Relaxed crystal structures

LiLa3TiO7 (P21), relaxed in r2SCAN:
{"group": "P2_1", "cell": {"a": 5.601, "b": 5.474, "c": 10.552, "beta": 105.2}, "sites": [["Ti", "2a", 0.6741, 0.5, 0.8156], ["Li", "2a", 0.1457, 0.0017, 0.8108], ["La", "2a", 0.7367, -0.0082, 0.0009], ["La", "2a", 0.5495, 1.0044, 0.6375], ["La", "2a", 0.0822, 0.514, 0.639], ["O", "2a", 0.8281, 0.5042, 0.9939], ["O", "2a", 0.4327, 0.2495, 0.8308], ["O", "2a", 0.4217, 0.7391, 0.8336], ["O", "2a", 0.872, 0.7555, 0.7768], ["O", "2a", 0.888, 0.2638, 0.7755], ["O", "2a", 0.4896, 0.5004, 0.5967], ["O", "2a", 0.1121, -0.02, 0.5809]]}

LiLa4ScTiO10 (P21), relaxed in r2SCAN:
{"group": "P2_1", "cell": {"a": 5.648, "b": 5.626, "c": 14.559, "beta": 101.46}, "sites": [["Sc", "2a", 0.2467, -0.0052, -0.0028], ["Ti", "2a", 0.3942, 0.0148, 0.2788], ["Li", "2a", 0.892, 0.4814, 0.2747], ["La", "2a", 0.8549, 0.9908, 0.1453], ["La", "2a", 0.3722, 0.5161, 0.1476], ["La", "2a", 0.9424, -0.0247, 0.3999], ["La", "2a", 0.4173, 0.5099, 0.4033], ["O", "2a", 0.0646, 0.6984, 0.0313], ["O", "2a", 0.5629, 0.7919, 0.0333], ["O", "2a", 0.3086, 0.0849, 0.1467], ["O", "2a", 0.785, 0.3975, 0.1386], ["O", "2a", 0.1697, 0.7422, 0.2651], ["O", "2a", 0.6482, 0.7851, 0.2641], ["O", "2a", 0.6227, 0.2626, 0.3069], ["O", "2a", 0.1441, 0.2202, 0.3037], ["O", "2a", 0.4745, 0.9349, 0.4289], ["O", "2a", 1.0213, 0.5709, 0.4441]]}

LiLa3HfTiO9 (P3c1), relaxed in r2SCAN:
{"group": "P3c1", "cell": {"a": 5.683, "c": 13.828}, "sites": [["Li", "2a", 0, 0, 0], ["Ti", "2b", "1/3", "2/3", 0.1721], ["Hf", "2c", "2/3", "1/3", 0.3449], ["La", "2a", 0, 0, 0.2403], ["La", "2c", "2/3", "1/3", 0.0797], ["La", "2b", "1/3", "2/3", 0.4298], ["O", "6d", 0.5749, -0.0122, 0.2627], ["O", "6d", 0.2525, 0.3497, 0.6035], ["O", "6d", 0.9114, 0.649, 0.9333]]}

LiLaY2TiO7 (P21), relaxed in r2SCAN:
{"group": "P2_1", "cell": {"a": 5.513, "b": 5.603, "c": 10.221, "beta": 106.24}, "sites": [["Ti", "2a", 0.665, 0.5, 0.817], ["Li", "2a", 0.154, -0.0077, 0.811], ["La", "2a", 0.7331, 0.0328, 0], ["Y", "2a", 0.5838, 0.9408, 0.6104], ["Y", "2a", 0.0275, 0.43, 0.6123], ["O", "2a", 0.825, 0.4802, 0.9971], ["O", "2a", 0.3709, 0.3129, 0.8239], ["O", "2a", 0.4709, 0.7859, 0.8286], ["O", "2a", 0.9037, 0.6926, 0.7631], ["O", "2a", 0.815, 0.2215, 0.7605], ["O", "2a", 0.7347, 0.1775, 0.4727], ["O", "2a", 0.7411, 0.6805, 0.4784]]}

LiLa4AlTiO10 (Cmc21), relaxed in r2SCAN:
{"group": "Cmc2_1", "cell": {"a": 5.432, "b": 28.066, "c": 5.489}, "sites": [["Al", "4a", 0, 0.2484, -0.0009], ["Ti", "4a", 0, 0.3853, 0.0096], ["Li", "4a", 0, 0.8839, 0.4953], ["La", "4a", 0, 0.8178, 0.0034], ["La", "4a", 0, 0.3184, 0.5102], ["La", "4a", 0, 0.9493, 0.9842], ["La", "4a", 0, 0.4489, 0.5092], ["O", "8b", 0.2506, 0.2593, 0.75], ["O", "4a", 0, 0.3167, 0.0582], ["O", "4a", 0, 0.815, 0.4317], ["O", "8b", 0.2429, 0.3818, 0.7571], ["O", "8b", 0.2433, 0.3964, 0.2465], ["O", "4a", 0, 0.464, 0.9543], ["O", "4a", 0, 0.9702, 0.5569]]}

LiLa3HfTiO9 (P-1), relaxed in r2SCAN:
{"group": "P-1", "cell": {"a": 5.621, "b": 5.647, "c": 12.765, "alpha": 103.59, "beta": 102.7, "gamma": 89.81}, "sites": [["Hf", "1a", 0, 0, 0], ["Hf", "1e", 0.5, 0.5, 0], ["Ti", "2i", 0.1708, 0.1813, 0.3476], ["Li", "2i", 0.665, 0.6814, 0.3385], ["La", "2i", 0.0906, 0.6316, 0.1899], ["La", "2i", 0.6035, 0.1432, 0.1905], ["La", "2i", 0.2565, 0.7542, 0.5005], ["O", "2i", 0.7216, 0.8192, 0.0387], ["O", "2i", 0.8177, 0.3168, 0.0374], ["O", "2i", 0.1725, 0.0643, 0.167], ["O", "2i", 0.4877, 0.5543, 0.1633], ["O", "2i", 0.8824, 0.9575, 0.3099], ["O", "2i", 0.9544, 0.4335, 0.3102], ["O", "2i", 0.4543, 0.388, 0.3627], ["O", "2i", 0.3822, 0.9087, 0.3617], ["O", "2i", 0.1691, 0.2559, 0.4955]]}

LiLa2YHfTiO9 (P-1), relaxed in r2SCAN:
{"group": "P-1", "cell": {"a": 5.509, "b": 5.642, "c": 12.714, "alpha": 104.06, "beta": 102.4, "gamma": 89.41}, "sites": [["Hf", "1a", 0, 0, 0], ["Hf", "1e", 0.5, 0.5, 0], ["Ti", "2i", 0.1703, 0.1808, 0.3436], ["Li", "2i", 0.6601, 0.678, 0.3358], ["La", "2i", 0.0844, 0.6379, 0.1872], ["Y", "2i", 0.6065, 0.1601, 0.196], ["La", "2i", 0.2563, 0.7569, 0.5026], ["O", "2i", 0.7187, 0.8366, 0.0532], ["O", "2i", 0.8292, 0.3255, 0.0335], ["O", "2i", 0.196, 0.0628, 0.1653], ["O", "2i", 0.4863, 0.5241, 0.1611], ["O", "2i", 0.8674, 0.9681, 0.3072], ["O", "2i", 0.949, 0.4304, 0.3053], ["O", "2i", 0.4627, 0.3761, 0.3575], ["O", "2i", 0.3736, 0.8996, 0.3602], ["O", "2i", 0.1754, 0.2615, 0.494]]}

LiLa3HfTiO9 (P1), relaxed in r2SCAN:
{"group": "P1", "cell": {"a": 5.62, "b": 5.685, "c": 12.699, "alpha": 102.7, "beta": 102.75, "gamma": 90.07}, "sites": [["Li", "1a", 0, 0, 0], ["Li", "1a", 0.3394, 0.3357, 0.6753], ["La", "1a", 0.0648, 0.6258, 0.1488], ["La", "1a", 0.2632, 0.8026, 0.5303], ["La", "1a", 0.4028, 0.8693, 0.8375], ["La", "1a", 0.5783, 0.1085, 0.1494], ["La", "1a", 0.7679, 0.2829, 0.5311], ["La", "1a", 0.9296, 0.369, 0.84], ["Hf", "1a", 0.1694, 0.1745, 0.3348], ["Hf", "1a", 0.665, 0.6693, 0.335], ["Ti", "1a", 0.5002, 0.4878, 0.9909], ["Ti", "1a", 0.8302, 0.8317, 0.6833], ["O", "1a", 0.0419, 0.5639, 0.6969], ["O", "1a", 0.1172, 0.0424, 0.6974], ["O", "1a", 0.1639, 0.2316, 0.4989], ["O", "1a", 0.1762, 0.0533, 0.1702], ["O", "1a", 0.2055, 0.6724, 0.9714], ["O", "1a", 0.2925, 0.1967, 0.9705], ["O", "1a", 0.3766, 0.8727, 0.3637], ["O", "1a", 0.4925, 0.3719, 0.3649], ["O", "1a", 0.4946, 0.5545, 0.1664], ["O", "1a", 0.5046, 0.4408, 0.8418], ["O", "1a", 0.5486, 0.6111, 0.6435], ["O", "1a", 0.6117, 0.0863, 0.6455], ["O", "1a", 0.7063, 0.7877, 0.0279], ["O", "1a", 0.7906, 0.3138, 0.0263], ["O", "1a", 0.8289, 0.7458, 0.5024], ["O", "1a", 0.8294, 0.9291, 0.8312], ["O", "1a", 0.8541, 0.9362, 0.2962], ["O", "1a", 0.9437, 0.4415, 0.2973]]}

LiLa3HfTiO9 (P21/c), relaxed in r2SCAN:
{"group": "P2_1/n", "cell": {"a": 5.599, "b": 5.717, "c": 24.12, "beta": 89.86}, "sites": [["Hf", "2a", 0, 0, 0], ["Hf", "2d", 0.5, 0.5, 0], ["Ti", "4e", -0.0052, -0.0093, 0.1732], ["Li", "4e", 0.4973, 0.4982, 0.169], ["La", "4e", 0.9935, 0.5338, 0.0947], ["La", "4e", 0.509, 0.0491, 0.0946], ["La", "4e", 0.0128, 0.4459, 0.2506], ["O", "4e", 0.7027, 0.7971, 0.0188], ["O", "4e", 0.7976, 0.2948, 0.0187], ["O", "4e", 0.0888, 0.9723, 0.0836], ["O", "4e", 0.4056, 0.468, 0.0819], ["O", "4e", 0.7221, 0.7989, 0.1542], ["O", "4e", 0.8037, 0.2701, 0.1537], ["O", "4e", 0.2781, 0.1852, 0.1817], ["O", "4e", 0.1905, 0.7111, 0.1822], ["O", "4e", 0.9152, 0.0172, 0.2473]]}

LiLa3HfTiO9 (Pc), relaxed in r2SCAN:
{"group": "Pc", "cell": {"a": 9.83, "b": 5.61, "c": 17.317, "beta": 125.67}, "sites": [["Li", "2a", 0, 0.7441, 0], ["Li", "2a", 0.5047, 0.7494, 0.5017], ["Hf", "2a", 0.0079, 0.7551, 0.3424], ["Hf", "2a", 0.5076, 0.7494, 0.8422], ["Ti", "2a", 1.0002, 0.7409, 0.6677], ["Ti", "2a", 0.5038, 0.7495, 0.1699], ["La", "2a", 0.2618, 0.7414, 0.2761], ["La", "2a", 0.2499, 0.7421, 0.6011], ["La", "2a", 0.26, 0.7383, 0.9443], ["La", "2a", 0.764, 0.7599, 0.4152], ["La", "2a", 0.7463, 0.7608, 0.7341], ["La", "2a", 0.7614, 0.7614, 0.0742], ["O", "2a", 0.2759, 0.8373, 0.0902], ["O", "2a", 0.2523, 0.8482, 0.4127], ["O", "2a", 0.2517, 0.8382, 0.7466], ["O", "2a", 0.7523, 0.6588, 0.2669], ["O", "2a", 0.7731, 0.6602, 0.6051], ["O", "2a", 0.7526, 0.6556, 0.9338], ["O", "2a", 0.0529, 0.4501, 0.287], ["O", "2a", 0.0552, 0.4703, 0.6298], ["O", "2a", 0.0587, 0.4449, 0.9549], ["O", "2a", 0.9634, 0.0622, 0.0684], ["O", "2a", 0.9538, 0.0439, 0.3886], ["O", "2a", 0.96, 0.0403, 0.725], ["O", "2a", 0.4511, 0.4457, 0.4188], ["O", "2a", 0.4625, 0.4521, 0.7567], ["O", "2a", 0.4662, 0.4659, 0.101], ["O", "2a", 0.5519, 0.0358, 0.257], ["O", "2a", 0.5622, 0.0671, 0.6018], ["O", "2a", 0.5564, 0.0447, 0.9223]]}
